Relaxed structures from a DFT study of octafluorocyclobutane adsorbed on a free monolayer of MoS2, with one top S in 16 missing

They can include metastable forms and reference structures, such as a clean host or a free molecule. Learned potentials proposed many of the starting structures, and made any amorphous part.

A slab (C4F8Mo16S31), relaxed in r2SCAN+rVV10 with the first atom held:
59
Lattice="12.6927 0 0 -6.3464 10.9922 0 0 0 24" pbc="T T F"
S 1.587 0.916 5.052
S 6.329 9.176 5
S 4.747 0.934 5.105
S 7.911 0.933 5.105
S 11.073 0.915 5.053
S -0.017 3.678 5.081
S 3.166 3.675 5.096
S 6.328 3.675 5.105
S 9.493 3.674 5.094
S -1.605 6.429 5.082
S 1.571 6.429 5.083
S 4.764 6.422 5.055
S 7.893 6.422 5.054
S -3.196 9.198 5.053
S -0.017 9.186 5.096
S 3.162 9.197 5.055
Mo -0.017 1.815 6.609
Mo 3.151 1.837 6.648
Mo 9.507 1.837 6.647
Mo -1.609 4.593 6.638
Mo 1.574 4.593 6.639
Mo 4.749 4.606 6.649
Mo 7.909 4.605 6.647
Mo -0.018 7.349 6.639
Mo -3.218 7.359 6.61
Mo 3.183 7.36 6.612
Mo 6.329 7.4 6.569
Mo -4.825 10.065 6.567
Mo -1.616 10.092 6.648
Mo 1.582 10.092 6.649
Mo 4.791 10.064 6.568
Mo 6.329 1.847 6.665
S 1.524 0.858 8.162
S 4.73 0.924 8.214
S 7.927 0.925 8.213
S 11.134 0.858 8.162
S -0.018 3.655 8.177
S 3.152 3.681 8.202
S 6.33 3.693 8.213
S 9.505 3.681 8.201
S -1.625 6.439 8.178
S 1.589 6.439 8.178
S 4.784 6.505 8.166
S 7.875 6.503 8.163
S -3.278 9.173 8.163
S -0.018 9.172 8.202
S 3.244 9.173 8.166
F 6.331 9.188 9.961
F -0.04 0.599 11.171
F -4.316 7.934 11.175
C 6.217 9.126 11.3
F -3.898 10.586 11.366
F 5.098 8.493 11.635
C 7.544 8.612 11.963
C 6.458 10.53 11.96
C -4.757 10.101 12.274
F 7.299 7.92 13.084
F 5.738 10.677 13.08
F -4.318 10.351 13.504

A slab (C4F8Mo16S31), relaxed in r2SCAN+rVV10 with the first atom held:
59
Lattice="12.6927 0 0 -6.3464 10.9922 0 0 0 24" pbc="T T F"
S 1.587 0.916 5.052
S 6.33 9.175 4.997
S 4.748 0.933 5.104
S 7.912 0.933 5.104
S 11.074 0.915 5.053
S -0.017 3.677 5.081
S 3.166 3.674 5.093
S 6.331 3.674 5.104
S 9.494 3.674 5.094
S -1.605 6.428 5.081
S 1.572 6.428 5.08
S 4.765 6.421 5.052
S 7.895 6.421 5.053
S -3.195 9.197 5.053
S -0.017 9.186 5.094
S 3.162 9.197 5.052
Mo -0.016 1.815 6.61
Mo 3.152 1.836 6.646
Mo 9.508 1.836 6.647
Mo -1.608 4.592 6.638
Mo 1.575 4.592 6.637
Mo 4.75 4.605 6.647
Mo 7.91 4.605 6.648
Mo -0.016 7.348 6.637
Mo -3.217 7.359 6.61
Mo 3.184 7.359 6.609
Mo 6.33 7.399 6.566
Mo -4.824 10.064 6.566
Mo -1.615 10.092 6.647
Mo 1.582 10.092 6.646
Mo 4.792 10.063 6.565
Mo 6.33 1.847 6.664
S 1.525 0.857 8.163
S 4.732 0.924 8.212
S 7.928 0.924 8.212
S 11.135 0.856 8.162
S -0.016 3.655 8.177
S 3.154 3.681 8.2
S 6.33 3.692 8.212
S 9.507 3.681 8.201
S -1.623 6.439 8.177
S 1.591 6.439 8.176
S 4.784 6.503 8.162
S 7.875 6.505 8.164
S -3.277 9.172 8.164
S -0.017 9.171 8.2
S 3.243 9.173 8.162
F 6.362 9.146 9.896
C 5.851 9.123 11.13
F -0.033 0.497 11.204
F 4.76 8.347 11.165
C 5.6 10.52 11.797
F -4.566 8.957 11.898
F 4.329 10.893 11.921
C 6.856 8.773 12.281
F 6.711 7.577 12.844
C 6.31 9.999 13.098
F -5.469 10.805 13.632
F 5.424 9.619 14.028

A slab (C4F8Mo16S31), relaxed in r2SCAN+rVV10 with the first atom held:
59
Lattice="12.6927 0 0 -6.3464 10.9922 0 0 0 24" pbc="T T F"
S 1.587 0.916 5.052
S 6.33 9.177 5
S 4.748 0.935 5.105
S 7.911 0.935 5.105
S 11.072 0.916 5.052
S -0.017 3.679 5.079
S 3.167 3.675 5.095
S 6.33 3.676 5.107
S 9.492 3.676 5.095
S -1.605 6.429 5.08
S 1.572 6.429 5.08
S 4.766 6.423 5.055
S 7.893 6.423 5.055
S -3.196 9.199 5.053
S -0.017 9.188 5.094
S 3.162 9.199 5.053
Mo -0.017 1.817 6.607
Mo 3.151 1.838 6.647
Mo 9.508 1.838 6.647
Mo -1.608 4.594 6.637
Mo 1.574 4.593 6.637
Mo 4.75 4.607 6.65
Mo 7.909 4.607 6.65
Mo -0.017 7.35 6.637
Mo -3.217 7.36 6.609
Mo 3.184 7.36 6.609
Mo 6.33 7.402 6.57
Mo -4.825 10.065 6.568
Mo -1.615 10.093 6.648
Mo 1.582 10.093 6.648
Mo 4.791 10.065 6.568
Mo 6.33 1.848 6.666
S 1.522 0.86 8.161
S 4.731 0.925 8.214
S 7.929 0.925 8.214
S 11.137 0.86 8.161
S -0.017 3.656 8.176
S 3.152 3.682 8.202
S 6.33 3.693 8.214
S 9.507 3.682 8.202
S -1.623 6.44 8.176
S 1.59 6.44 8.176
S 4.783 6.507 8.166
S 7.876 6.507 8.166
S -3.277 9.172 8.163
S -0.017 9.172 8.201
S 3.243 9.172 8.163
F 6.323 9.227 9.971
F -4.266 10.41 11.162
F 4.223 10.418 11.159
F -0.019 1.098 11.322
C 6.322 9.126 11.312
F 6.319 7.847 11.674
C -5.268 10.038 11.957
C 5.222 10.042 11.955
C -0.021 0.128 12.248
F -4.788 9.504 13.088
F 4.738 9.51 13.086
F -0.021 0.656 13.469

A slab (C4F8Mo16S31), relaxed in r2SCAN+rVV10 with the first atom held:
59
Lattice="12.6927 0 0 -6.3464 10.9922 0 0 0 24" pbc="T T F"
S 1.587 0.916 5.052
S 6.329 9.177 5.004
S 4.748 0.937 5.105
S 7.913 0.936 5.107
S 11.072 0.915 5.056
S -0.016 3.681 5.08
S 3.167 3.676 5.096
S 6.33 3.677 5.107
S 9.493 3.676 5.096
S -1.604 6.431 5.081
S 1.573 6.431 5.082
S 4.766 6.424 5.058
S 7.893 6.425 5.056
S -3.195 9.199 5.053
S -0.014 9.188 5.094
S 3.165 9.199 5.057
Mo -0.017 1.818 6.608
Mo 3.152 1.837 6.648
Mo -1.607 4.596 6.638
Mo 1.575 4.594 6.638
Mo 7.91 4.608 6.65
Mo -3.216 7.361 6.611
Mo -0.016 7.351 6.638
Mo 3.184 7.361 6.613
Mo 6.33 7.402 6.574
Mo -4.824 10.067 6.569
Mo -1.613 10.095 6.647
Mo 1.584 10.094 6.649
Mo 4.793 10.066 6.574
Mo 6.33 1.849 6.666
Mo 9.509 1.839 6.65
Mo 4.75 4.607 6.651
S 1.521 0.861 8.161
S 4.732 0.925 8.214
S 7.928 0.927 8.214
S 11.138 0.862 8.166
S -0.016 3.658 8.176
S 3.152 3.682 8.203
S 6.331 3.694 8.215
S 9.507 3.685 8.203
S -1.622 6.442 8.178
S 1.589 6.44 8.178
S 4.783 6.506 8.168
S 7.877 6.507 8.166
S -3.272 9.176 8.158
S -0.015 9.173 8.201
S 3.243 9.174 8.168
F -5.296 9.294 10.679
F 2.767 0.306 11.101
F -3.477 7.372 11.067
F -1.733 9.385 11.111
C -4.754 9.296 11.902
C -3.627 8.213 12.091
C -3.686 10.434 12.112
C -2.546 9.353 12.173
F 6.978 9.261 12.826
F -3.751 7.529 13.233
F 2.5 0.099 13.265
F -1.83 9.361 13.298
